Relaxed surfaces of PbS2 (I4/mcm)

Miller indices refer to the conventional cell with roughly a = 6.2 Å, c = 7.6 Å. A slab's termination, or an adsorbate's site, needn't be the most stable one. Unless it was free, the lattice is the bulk crystal's, which may come from another functional.

A (112) slab (10 Pb and 20 S atoms), relaxed in r2SCAN:
30
Lattice="5.7607 0 0 0 8.7012 0 0 0 27.1891" pbc="T T F"
S 4.002 6.526 7.297
S 4.812 1.139 8.02
S 4.812 3.212 8.02
Pb 2.292 4.397 7.954
Pb 2.292 8.655 7.954
S 5.618 6.526 8.604
S 1.693 2.175 10.062
S 2.474 5.488 10.585
S 2.474 7.564 10.585
Pb 5.358 0.007 10.693
Pb 5.358 4.344 10.693
S 3.227 2.175 11.466
S 4.929 6.526 12.938
Pb 2.859 0.053 13.595
S 5.739 1.136 13.595
S 5.739 3.215 13.595
Pb 2.859 4.298 13.595
S 0.789 6.526 14.251
S 2.491 2.175 15.723
Pb 0.359 0.007 16.496
Pb 0.359 4.344 16.496
S 3.244 5.488 16.604
S 3.244 7.564 16.604
S 4.024 2.175 17.127
S 0.099 6.526 18.585
S 0.906 1.139 19.169
S 0.906 3.212 19.169
Pb 3.426 4.397 19.235
Pb 3.426 8.655 19.235
S 1.716 6.526 19.892

A (213) slab (12 Pb and 24 S atoms), relaxed in r2SCAN:
36
Lattice="5.7607 0 0 -2.475 13.3597 0 0 0 24.6352" pbc="T T F"
Pb 4.133 0.759 7.361
S 2.052 2.399 7.539
S -0.846 12.608 7.64
S 4.077 7.145 7.96
S -0.795 10.566 7.979
Pb 2.39 9.366 8.208
Pb 2.333 4.775 8.915
S -0.094 7.431 9.229
S 4.949 3.96 9.39
S 1.741 11.981 9.796
Pb 1.773 0.943 9.945
S 4.788 1.961 9.863
Pb -0.369 10.071 10.797
S 2.505 8.895 10.991
S 3.229 12.222 11.194
S 2.474 6.881 11.426
S 1.67 3.58 11.658
Pb -0.332 5.871 11.663
Pb 5.239 1.423 12.973
S 3.237 3.713 12.977
S 2.433 0.413 13.209
S -0.797 8.431 13.441
S -0.073 11.759 13.645
Pb 2.8 10.582 13.839
Pb 3.134 6.351 14.691
S 0.119 5.333 14.772
S 0.691 8.672 14.839
S -0.042 3.334 15.245
S 2.526 13.222 15.406
Pb 2.574 2.519 15.721
Pb 0.042 11.288 16.427
S 0.829 0.149 16.675
S 3.227 10.087 16.656
S 3.277 8.045 16.996
S 2.855 4.895 17.096
Pb 0.774 6.535 17.274

A (110) slab (16 Pb and 32 S atoms), relaxed in r2SCAN:
48
Lattice="7.5519 0 0 0 8.7012 0 0 0 31.8223" pbc="T T F"
Pb 1.888 0 7.582
Pb 1.888 4.351 7.582
S 0.191 2.175 8.374
S 3.585 6.526 8.374
S 3.638 1.138 9.355
S 3.638 3.212 9.355
S 0.137 5.489 9.355
S 0.137 7.563 9.355
S 0.073 2.175 10.445
S 3.703 6.526 10.445
Pb 1.888 0 11.567
Pb 5.664 0 11.565
Pb 1.888 4.351 11.567
Pb 5.664 4.351 11.565
S 3.842 2.175 12.674
S 7.486 6.526 12.674
S 7.425 1.137 13.742
S 7.425 3.214 13.742
S 3.903 5.487 13.742
S 3.903 7.564 13.742
S 3.837 2.175 14.753
S 7.49 6.526 14.753
Pb 5.664 0 15.864
Pb 5.664 4.351 15.864
Pb 1.888 0 15.958
Pb 1.888 4.351 15.958
S 0.061 2.175 17.069
S 3.714 6.526 17.069
S 3.649 1.137 18.08
S 3.649 3.214 18.08
S 0.127 5.487 18.08
S 0.127 7.564 18.08
S 0.066 2.175 19.148
S 3.71 6.526 19.148
Pb 1.888 0 20.257
Pb 5.664 0 20.256
Pb 1.888 4.351 20.257
Pb 5.664 4.351 20.256
S 3.849 2.175 21.377
S 7.479 6.526 21.377
S 7.414 1.138 22.467
S 7.414 3.212 22.467
S 3.913 5.489 22.467
S 3.913 7.563 22.467
S 3.967 2.175 23.449
S 7.361 6.526 23.449
Pb 5.664 0 24.24
Pb 5.664 4.351 24.24

A (114) slab (12 Pb and 24 S atoms), relaxed in r2SCAN:
36
Lattice="8.7012 0 0 4.3506 9.4852 0 0 0 24.8116" pbc="T T F"
Pb 8.63 2.496 7.558
S 6.459 6.051 7.775
S 3.193 5.055 8.072
S 9.837 4.949 8.317
S 6.659 4.166 8.621
Pb 8.548 7.579 8.93
Pb 4.281 7.43 9.041
S 2.004 1.973 9.451
S 5.467 0.95 9.813
S 7.532 1.18 9.803
S 2.245 0.072 10.249
Pb 4.299 3.627 10.392
Pb 8.693 3.758 10.842
S 10.799 7.379 11.088
S 5.473 6.438 11.425
S 7.542 6.67 11.355
S 11.04 5.506 11.968
Pb 8.737 9.417 12.34
Pb 4.315 9.087 12.472
S 6.362 3.513 12.843
S 3.228 2.581 13.387
S 1.159 2.349 13.457
S 6.604 1.64 13.724
Pb 8.709 5.261 13.97
Pb 4.402 5.392 14.419
S 6.457 8.947 14.563
S 9.87 7.84 15.008
S 11.935 8.069 14.998
S 6.697 7.046 15.361
Pb 4.42 1.589 15.771
Pb 8.854 1.44 15.881
S 10.743 4.853 16.191
S 7.565 4.07 16.495
S 5.508 3.965 16.74
S 2.243 2.968 17.037
Pb 8.772 6.523 17.253
